Relaxed structures from a DFT study of gaseous AlMe2(tBu); name: (tert-butyl)dimethylaluminium

They can include metastable forms and fragments. An ion may have rearranged or come apart. Learned potentials proposed many of the starting structures.

The neutral form of AlMe2(tBu) (1 Al, 6 C and 15 H atoms, singlet), relaxed in ωB97X-D3(BJ):
22
pbc="F F F"
Al 1.069 -0.148 0.262
C 1.963 1.195 1.369
H 1.739 2.217 1.015
H 3.059 1.083 1.402
H 1.593 1.148 2.409
C 2.018 -1.666 -0.527
H 1.692 -2.612 -0.056
H 1.786 -1.768 -1.601
H 3.113 -1.607 -0.422
C -0.889 0.893 -1.444
C -0.847 0.076 -0.138
C -1.535 -1.277 -0.367
C -1.569 0.854 0.97
H -0.386 0.372 -2.278
H -0.411 1.883 -1.331
H -1.933 1.078 -1.765
H -1.035 -1.864 -1.157
H -1.54 -1.896 0.547
H -2.59 -1.143 -0.675
H -1.574 0.302 1.925
H -1.096 1.833 1.16
H -2.626 1.048 0.7

The cation of AlMe2(tBu) (1 Al, 6 C and 15 H atoms, charge +1, doublet), relaxed in ωB97X-D3(BJ):
22
pbc="F F F"
Al 1.188 -0.114 0.206
C 1.799 1.328 1.315
H 1.477 2.317 0.951
H 2.9 1.32 1.354
H 1.427 1.217 2.348
C 1.85 -1.697 -0.655
H 1.496 -2.605 -0.139
H 1.543 -1.774 -1.71
H 2.952 -1.701 -0.619
C -0.631 0.871 -1.361
C -0.998 0.066 -0.128
C -1.508 -1.33 -0.344
C -1.541 0.823 1.051
H -0.085 0.286 -2.12
H -0.093 1.807 -1.132
H -1.577 1.184 -1.848
H -0.982 -1.862 -1.149
H -1.48 -1.933 0.577
H -2.574 -1.26 -0.639
H -1.51 0.232 1.979
H -1.041 1.788 1.211
H -2.611 1.036 0.852

The anion of AlMe2(tBu) (1 Al, 6 C and 15 H atoms, charge -1, doublet), relaxed in ωB97X-D3(BJ):
22
pbc="F F F"
Al 0.88 -0.668 0.743
C 2.169 0.82 1.179
H 2.409 1.402 0.266
H 3.123 0.426 1.574
H 1.773 1.529 1.928
C 1.67 -1.884 -0.658
H 0.988 -2.702 -0.953
H 1.914 -1.309 -1.574
H 2.608 -2.351 -0.307
C -0.535 0.919 -1.218
C -0.869 0.125 0.052
C -1.877 -0.971 -0.301
C -1.494 1.075 1.078
H -0.089 0.274 -1.997
H 0.186 1.731 -1.015
H -1.442 1.389 -1.662
H -1.466 -1.675 -1.046
H -2.154 -1.565 0.588
H -2.816 -0.549 -0.728
H -1.758 0.545 2.01
H -0.798 1.888 1.353
H -2.422 1.552 0.689
